Relaxed structures: amorphous Al53Ge28Na14Ti5 oxide

A learned potential made each cell by melting and quenching, and DFT then relaxed it at 0 K.

A cell of the glass, with its volume free (Al21Ge11Na5O60Ti2), relaxed in r2SCAN+rVV10:
99
Lattice="10.4739 0 0 0 10.4739 0 0 0 10.4739" pbc="T T T"
O 4.391 2.986 0.058
O 8.69 9.993 0.323
Na 2.846 5.796 0.542
O 5.174 0.398 0.644
Al 9.441 1.281 0.65
Na 2.108 1.689 0.626
O 2.732 9.872 0.709
O 5.635 8.088 0.976
O 8.026 2.256 1.088
O 9.301 7.53 1.132
Al 0.554 4.048 1.202
Ge 1.894 8.452 1.263
Al 7.598 4.011 1.4
Al 4.418 9.489 1.398
O 9.337 4.67 1.471
O 0.215 2.344 1.618
O 4.653 5.206 1.56
Ge 4.693 3.492 1.717
O 3.296 7.687 1.938
Al 9.232 9.225 1.896
Al 5.65 6.522 2.056
O 1.503 5.076 2.209
O 9.242 0.488 2.348
O 7.246 5.823 2.262
Al 8.945 6.218 2.284
O 6.262 3.074 2.42
O 0.598 8.909 2.41
O 3.262 2.819 2.549
Al 7.462 1.464 2.652
O 4.339 9.562 3.131
Al 10.179 1.904 3.303
O 6.789 10.446 3.446
O 8.855 8.51 3.532
O 10.039 6.303 3.726
O 4.983 6.915 3.703
Al 3.499 7.987 3.729
Al 1.138 5.325 3.861
O 8.468 2.157 3.987
O 1.897 7.129 4.047
Ge 0.245 7.969 3.985
O 0.744 0.75 4.14
O 0.356 3.486 4.092
O 4.657 1.525 4.33
Ge 3.465 2.789 4.312
Al 7.717 9.414 4.617
Ti 5.056 10.358 4.74
O 4.134 4.286 4.852
O 7.072 5.539 4.987
Ge 5.836 6.728 5.261
O 3.696 8.884 5.263
O 6.532 8.33 5.395
O 0.483 8.746 5.544
O 8.926 10.348 5.513
O 2.297 2.362 5.582
O 1.651 4.978 5.599
Ge 0.234 0.108 5.651
Al 8.086 1.532 5.653
O 6.598 0.371 5.884
Ge 0.508 3.499 5.888
Ge 7.844 4.515 6.206
O 9.601 4.667 6.236
O 7.228 2.918 6.285
Al 3.336 4.842 6.335
O 9.884 1.861 6.426
O 4.515 6.335 6.448
O 4.187 0.391 6.69
Al 2.96 9.54 6.678
O 1.583 0.235 6.875
Al 2.999 1.713 7.2
Na 0.546 6.834 7.208
Al 6.128 0.208 7.63
O 3.546 3.449 7.565
O 7.274 5.361 7.649
O 0.981 3.169 7.686
O 2.698 8.358 7.864
O 2.555 5.634 7.962
Al 3.681 6.975 7.977
O 7.897 0.054 8.074
Al 10.046 2.184 8.263
O 5.785 1.658 8.553
Na 5.629 3.932 8.623
O 5.408 9.331 8.602
Al 2.18 4.05 8.66
O 8.787 3.233 8.76
O 10.063 8.595 8.847
O 3.032 1.231 8.975
Ti 8.326 4.899 9.094
Ge 8.529 9.368 9.141
Na 1.477 9.919 9.115
O 9.895 5.825 9.209
O 4.795 6.696 9.274
O 7.596 7.826 9.349
O 10.38 1.161 9.612
Ge 5.882 8.003 9.633
Ge 4.622 1.37 9.785
Al 10.149 7.283 10.047
O 1.585 3.951 10.251
O 7.055 4.687 10.348
O 1.361 7.43 10.471

A cell of the glass, with its volume free (Al20Ge11Na6O59Ti2), relaxed in r2SCAN+rVV10:
98
Lattice="10.613 0 0 0 10.613 0 0 0 10.613" pbc="T T T"
O 1.828 1.967 0.07
O 3.515 7.207 0.084
O 5.859 0.686 0.213
O 9.669 10.247 0.202
Al 5.102 2.309 0.482
Ge 4.769 8.243 0.711
Al 0.688 3.107 0.897
O 9.74 2.395 1.05
O 0.622 4.852 1.147
O 7.48 5.163 1.077
Ti 2.07 5.902 1.102
O 1.049 7.368 1.157
O 7.825 8.522 1.297
Na 9.569 6.289 1.609
O 1.599 10.276 1.604
O 4.953 3.806 1.702
O 5.606 7.049 1.717
O 4.267 9.492 1.748
Ge 8.961 9.817 1.741
O 4.031 1.607 1.965
Al 1.047 8.717 2.234
Al 3.151 0.115 2.324
Al 8.762 2.127 2.406
Al 6.447 4.486 2.383
O 8.095 0.518 2.471
O 1.689 2.941 2.534
Ge 6.956 7.712 2.607
Al 3.496 3.186 2.651
O 2.796 5.533 2.702
O 10.032 8.978 2.809
O 7.394 3.102 3.065
O 8.014 6.522 3.285
Na 5.905 0.473 3.435
O 1.895 8.04 3.636
O 9.684 2.529 3.887
O 6.429 8.777 3.871
Al 0.703 3.235 3.97
O 6.053 5.21 4.022
O 2.902 10.592 4.047
Al 1.997 6.277 4.166
O 0.622 4.992 4.29
O 3.823 3.394 4.386
Al 8.155 2.978 4.743
Al 1.994 9.364 4.859
Ge 4.674 4.751 5.045
Al 7.721 6.008 4.955
O 3.483 6.057 5.265
O 1.279 2.466 5.401
O 8.524 4.529 5.417
O 0.381 9.68 5.509
O 7.245 1.707 5.594
O 9.209 6.968 5.574
Al 6.536 8.605 5.59
Al 10.428 5.685 5.745
O 1.228 6.85 5.787
Al 9.746 8.557 6.016
O 8.099 9.38 6.032
O 6.606 6.908 6.128
O 3.071 8.77 6.212
O 4.273 1.376 6.258
Ge 2.642 2.029 6.332
O 5.562 9.737 6.385
O 5.446 4.459 6.593
Ge 7.842 0.448 6.67
Al 2.765 7.055 6.7
O 2.108 0.385 6.916
O 9.487 0.924 6.851
Ge 3.938 10.273 6.85
Al 0.337 10.541 7.242
O 10.522 4.94 7.285
Na 0.004 2.748 7.41
Al 5.822 5.955 7.439
O 2.468 3.218 7.636
O 10.274 8.845 7.719
Na 5.548 2.567 7.838
O 4.246 6.634 7.774
O 7.072 0.417 8.31
O 1.896 6.948 8.316
O 4.148 10.386 8.604
O 0.384 0.868 8.783
Al 0.567 7.929 8.935
Ge 10.241 5.024 8.979
O 6.59 5.802 8.992
O 8.747 4.134 9.236
Al 3.294 6.366 9.208
Ge 2.504 3.151 9.424
Ge 5.718 10.401 9.382
O 4.138 2.591 9.645
O 0.645 3.686 9.551
O 10.041 6.682 9.553
Na 7.887 7.73 9.718
O 1.418 9.222 9.726
Na 8.609 1.621 9.788
O 5.814 8.69 9.921
Ge 7.254 4.557 10.066
O 2.842 4.891 10.06
O 6.583 2.987 10.206
Ti 0.84 0.153 10.354

A cell of the glass, with its volume free (Al21Ge11Na5O60Ti2), relaxed in r2SCAN+rVV10:
99
Lattice="10.7861 0 0 0 10.7861 0 0 0 10.7861" pbc="T T T"
Al 6.287 0.085 0.112
Na 1.901 3.961 0.089
Al 6.805 4.719 0.107
O 3.744 2.544 0.187
O 1.547 8.819 0.544
Al 4.826 7.095 0.745
Al 1.102 10.52 0.687
O 9.872 2.5 0.804
O 5.749 8.637 0.915
Ge 9.109 9.883 1.001
O 7.789 0.421 1.115
O 6.929 3.269 1.116
O 1.2 5.993 1.104
O 6.336 6.195 1.062
Na 9.406 6.268 1.195
O 4.968 0.199 1.347
Ge 8.267 2.227 1.453
Ge 3.7 1.518 1.592
O 8.497 8.382 1.611
O 2.266 0.566 1.727
O 10.483 10.555 1.799
Al 6.984 7.649 2.045
O 4.079 7.566 2.348
Al 4.914 9.429 2.292
Na 0.431 1.882 2.76
Al 0.963 5.51 2.778
O 4 2.38 3.047
O 8.773 2.255 3.073
O 1.798 4.026 3.116
O 10.112 5.466 3.359
O 6.266 8.81 3.406
O 7.593 6.744 3.467
O 1.742 6.747 3.816
Ge 3.455 6.714 3.773
O 4.099 9.958 3.756
Al 3.21 3.563 4.055
O 4.175 5.132 4.203
Al 8.705 5.681 4.339
Al 7.761 8.174 4.642
O 8.924 9.475 4.595
Al 8.874 2.596 4.72
O 1.91 0.816 4.751
Al 5.184 8.976 4.933
Ge 3.505 0.211 5.095
Na 0.321 8.625 5.053
O 10.597 2.645 5.154
O 8.232 4.167 5.164
O 4.368 7.38 5.166
O 4.576 1.477 5.403
O 8.073 1.281 5.495
Na 0.649 4.788 5.551
O 8.863 6.984 5.577
O 2.659 3.635 5.792
Al 4.949 5.436 5.913
O 6.617 8.769 5.928
Ge 8.904 10.622 5.903
Ge 0.763 1.444 5.967
O 5.488 3.769 6.159
O 3.907 9.626 6.151
O 10.642 10.779 6.193
O 6.576 5.942 6.309
O 1.934 7.741 6.471
Al 7.199 4.172 6.716
Al 5.531 2.006 6.764
Al 3.61 7.875 6.98
Al 7.966 6.672 7.077
O 4.063 6.087 7.337
O 5.981 0.34 7.451
O 1.487 1.907 7.489
Ge 2.768 3.128 7.476
O 0.123 5.687 7.531
O 7.071 2.597 7.559
O 10.355 8.486 7.635
O 8.36 10.32 7.557
Ge 0.796 7.279 7.729
O 8.391 5.088 7.763
Ti 6.295 9.337 7.896
O 4.245 2.298 8.049
O 4.8 8.445 8.187
O 7.749 7.897 8.277
Al 7.374 1.072 8.5
Al 9.067 9.051 8.656
O 2.749 4.27 8.787
Al 4.026 5.477 9.011
O 1.991 7.333 9.046
Ti 9.768 5.129 9.093
O 8.902 1.474 9.228
O 0.003 3.629 9.364
O 6.942 9.976 9.558
Al 4.904 2.713 9.678
O 5.475 4.43 9.651
O 6.156 1.526 9.893
Ge 10.346 2.004 9.936
O 10.397 6.729 9.959
O 0.893 0.932 10.18
O 9.666 9.573 10.185
O 8.438 4.986 10.37
O 3.768 6.35 10.478
Ge 1.204 7.268 10.645

A cell of the glass, with its volume free (Al22Ge11Na6O62Ti2), relaxed in r2SCAN+rVV10:
103
Lattice="10.7395 0 0 0 10.7395 0 0 0 10.7395" pbc="T T T"
O 8.594 2.214 0.119
O 7.233 7.997 0.09
O 4.513 8.283 0.324
Ge 3.236 1.108 0.355
O 0.777 6.325 0.503
Al 8.859 7.324 0.556
Ge 5.985 9.197 0.586
O 5.882 4.451 0.736
Al 1.465 4.747 0.762
Al 7.585 0.951 0.94
Al 9.092 4.004 0.851
Ge 1.051 7.972 0.896
O 0.09 3.549 1.064
Na 4.25 6.131 1.071
O 10.049 8.474 1.209
O 8.913 5.76 1.332
O 0.457 0.368 1.457
O 2.42 2.338 1.5
O 4.004 0.397 1.804
O 6.439 1.888 1.855
Ge 0.746 2.024 1.851
O 8.52 0.033 2.044
O 2.574 4.863 2.081
Al 10.028 9.998 2.093
Al 6.331 3.672 2.313
O 5.988 9.35 2.34
O 8.138 3.783 2.378
O 1.861 8.304 2.424
Al 5.013 1.397 2.763
Al 8.099 5.572 2.963
O 7.998 7.375 2.984
O 4.761 3.141 3.062
Na 3.814 9.382 3.15
O 6.325 5.269 3.283
Al 3.28 3.992 3.398
O 0.192 2.287 3.456
Ge 6.805 8.469 3.621
O 10.44 9.425 3.762
Na 8.893 1.192 3.931
Al 1.249 8.552 4.066
O 5.24 0.688 4.34
O 3.647 5.473 4.433
O 5.429 7.736 4.457
Al 5.333 5.978 4.56
O 8.899 5.07 4.677
O 7.618 9.589 4.668
O 7.288 2.515 4.84
O 2.656 3.028 4.787
Al 0.813 2.827 5.001
O 1.089 7.021 4.975
Al 9.258 9.128 5.039
O 2.295 9.515 5.046
O 0.769 4.657 5.239
Al 2.241 5.71 5.5
Ge 5.944 1.593 5.628
Ge 8.525 3.551 5.567
Ge 10.297 6.071 5.618
O 9.342 7.525 5.584
O 9.875 2.504 5.774
O 1.208 1.413 6.035
O 5.968 5.44 6.089
O 9.466 10.538 6.135
Al 3.312 2.409 6.397
Al 2.128 10.629 6.369
O 5.095 2.879 6.464
Na 4.761 9.099 6.466
O 3.636 0.701 6.737
O 6.499 0.409 6.836
O 2.662 5.927 7.127
Al 10.523 1.101 7.169
O 8.067 3.815 7.238
O 10.242 5.732 7.346
Ge 8.054 10.446 7.257
Ti 6.302 4.6 7.559
O 2.612 3.285 7.738
O 0.972 10.501 7.782
O 7.998 8.895 7.881
O 8.846 0.947 8.218
O 2.976 8.906 8.169
O 10.606 2.508 8.402
O 7.288 5.97 8.398
Na 1.075 7.408 8.365
Al 3.018 5.023 8.573
Al 9.072 5.703 8.62
O 5.592 8.153 8.571
Na 5.159 0.686 8.7
O 4.813 4.581 8.774
Al 1.501 2.761 9.015
O 6.755 2.952 9.045
Al 7.292 7.718 8.97
Ti 8.724 2.664 9.063
Al 2.044 10.185 9.216
Ge 4.005 8.022 9.31
O 9.129 7.169 9.557
O 3.265 6.475 9.663
O 9.167 4.358 9.765
O 1.763 1.262 9.904
O 1.942 4.246 9.874
O 3.625 10.486 10.012
Ge 5.45 3.526 10.097
O 4.335 2.252 10.246
O 1.362 8.902 10.239
O 6.598 10.669 10.604

A cell of the glass, with its volume free (Al20Ge11Na6O59Ti2), relaxed in r2SCAN+rVV10:
98
Lattice="10.7024 0 0 0 10.7024 0 0 0 10.7024" pbc="T T T"
O 0.06 5.957 0.112
O 4.88 6.705 0.245
O 10.127 8.795 0.192
Na 8.505 4.48 0.28
O 5.527 9.324 0.288
Al 9.514 7.181 0.433
O 2.451 5.464 0.451
Na 8.129 10.171 0.554
O 2.525 2.128 0.688
Ge 4.147 5.195 0.772
O 1.789 10.035 1.213
Ge 4.902 8.067 1.388
Ti 0.781 2.816 1.536
Al 1.102 5.801 1.538
O 7.008 1.071 1.699
Al 2.585 0.73 1.857
O 8.771 6.634 1.875
O 7.257 3.845 2.179
O 0.945 7.378 2.215
O 4.131 0.087 2.301
O 9.766 2.235 2.272
O 0.999 4.336 2.439
O 4.495 4.979 2.449
Al 8.005 2.326 2.46
O 6.124 7.647 2.53
O 3.635 7.993 2.635
Ge 5.622 0.845 2.805
Ge 7.841 7.702 2.849
O 8.396 9.343 2.804
O 1.415 1.583 2.939
Al 5.789 3.962 3.115
O 5.034 2.404 3.308
Ge 2.01 8.081 3.379
Al 10.51 1.751 3.881
O 1.781 9.629 4.143
O 6.214 10.507 4.089
O 7.973 1.704 4.156
Al 8.06 10.442 4.194
Na 4.936 6.618 4.323
O 9.939 0.159 4.364
O 7.718 6.984 4.431
Na 2.153 3.835 4.473
O 6.102 4.528 4.748
O 1.984 6.979 4.758
Na 4.024 10.04 4.757
O 10.698 3.028 5.003
Al 0.413 9.908 5.233
Al 7.474 2.305 5.729
O 9.923 6.009 5.74
Ge 8.769 7.524 5.696
O 10.42 8.328 5.661
O 8.001 9.398 5.687
O 3.984 5.573 6.091
Ge 5.161 4.238 6.202
Al 10.135 4.231 6.157
O 5.795 2.374 6.257
Ti 0.926 6.833 6.3
O 8.397 3.592 6.446
O 1.245 4.991 6.411
O 3.489 3.245 6.595
O 0.695 0.082 6.734
O 3.552 0.325 6.661
O 8.102 1.141 6.981
Al 4.333 1.765 7.07
O 2.184 8.618 7.116
Al 2.8 4.778 7.248
O 8.071 7.254 7.251
Al 7.73 10.134 7.271
Al 2.26 10.543 7.758
O 10.225 3.748 7.949
O 5.655 4.532 7.888
Al 8.675 2.645 8.032
O 9.1 9.47 8.229
Al 10.356 10.666 8.156
O 2.684 6.237 8.294
O 0.154 6.907 8.265
O 6.429 10.255 8.422
Al 9.237 7.649 8.489
O 4.86 7.902 8.46
Ge 3.077 7.972 8.467
Na 6.509 6.431 8.627
O 2.02 1.63 8.677
O 9.92 1.504 8.814
O 4.632 2.028 8.828
Ge 0.624 2.761 8.922
O 2.056 4.039 8.967
Al 5.842 3.32 9.131
O 3.455 9.878 9.109
O 0.973 10.069 9.108
Ge 5.166 9.472 9.247
O 7.537 3.072 9.318
Al 1.348 6.047 9.52
Al 3.184 2.642 9.762
O 8.366 7.037 9.86
O 2.066 7.797 10.043
O 4.605 3.853 10.416
O 0.146 3.167 10.6
Ge 1.093 9.2 10.615

A cell of the glass, with its volume free (Al21Ge11Na5O60Ti2), relaxed in r2SCAN+rVV10:
99
Lattice="10.7538 0 0 0 10.7538 0 0 0 10.7538" pbc="T T T"
O 6.029 8.063 0.008
O 7.431 10.478 0.071
O 2.212 5.055 0.194
O 5.271 5.677 0.214
Al 7.456 1.556 0.293
Al 5.816 9.779 0.269
Ge 10.017 3.54 0.536
O 3.375 8.034 0.62
O 10.089 5.24 0.758
Ge 2.266 6.628 0.942
Ge 0.91 9.318 0.855
O 10.083 10.011 0.901
Al 2.352 3.413 0.964
Na 5.305 3.535 0.972
O 0.746 7.514 0.971
O 8.618 2.715 1.214
Al 5.962 6.755 1.422
O 0.686 2.853 1.566
O 5.078 10.194 1.845
O 6.63 1.594 1.906
O 2.12 9.769 2.039
Na 9.497 7.738 2.172
Al 3.802 8.918 2.29
O 3.274 3.607 2.441
O 7.443 6.822 2.465
O 2.723 6.39 2.63
O 5.163 7.793 2.624
O 5.487 5.198 2.872
Al 6.264 0.126 3.043
Al 7.889 2.449 3.016
O 7.794 9.61 3.044
Ge 0.387 2.113 3.22
Ge 3.781 5.07 3.184
O 9.503 1.388 3.286
O 1.563 0.974 3.638
Al 6.656 8.229 3.581
O 7.837 4.034 3.683
Al 7.064 5.545 3.69
O 0.271 8.814 3.837
Al 1.677 9.979 3.818
O 3.213 9.063 4.037
Al 8.596 0.069 4.097
O 7.215 1.168 4.207
O 0.29 3.5 4.198
O 5.806 9.654 4.391
Na 1.501 6.769 4.544
O 3.365 5.317 4.866
O 6.83 6.933 4.889
Al 4.38 9.368 5.309
Al 10.672 9.109 5.499
O 9.261 10.195 5.586
O 1.325 10.139 5.724
O 3.831 0.25 5.828
O 4.598 3.028 5.797
O 10.706 5.578 5.808
Al 0.263 3.87 5.868
Ge 3.364 4.212 6.226
O 4.761 7.942 6.352
O 1.845 3.479 6.573
Ge 4.675 1.531 6.681
Al 6.675 7.337 6.661
O 1.88 7.374 6.725
O 9.981 8.108 6.7
O 8.163 6.086 6.99
Ti 2.169 0.255 7.139
Ge 9.9 6.408 7.083
O 7.189 8.956 7.09
O 9.996 3.26 7.152
O 8.468 1.113 7.31
Ge 3.452 7.097 7.261
Ge 8.489 10.059 7.265
O 6.046 0.829 7.426
O 3.695 5.321 7.543
O 6.753 3.541 7.67
O 0.68 0.906 7.949
O 2.814 9.649 7.97
O 3.538 1.605 8.065
O 6.094 6.42 8.149
Al 7.31 5.084 8.22
Ge 7.106 1.98 8.309
Ti 10.046 1.99 8.37
Na 0.556 8.49 8.468
O 10.486 6.229 8.731
Na 1.483 4.595 8.781
O 9.36 9.859 8.771
O 3.812 7.53 8.982
O 8.418 1.946 9.558
Al 4.244 1.388 9.73
O 8.106 5.065 9.715
Al 5.322 6.829 9.671
Al 3.225 9.109 9.675
O 0.016 3.003 9.799
O 5.979 1.92 9.906
O 4.469 10.36 10.002
O 1.595 9.585 10.062
Al 9.36 6.169 10.172
Al 8.887 9.467 10.435
O 8.894 7.764 10.61
O 3.287 2.364 10.75
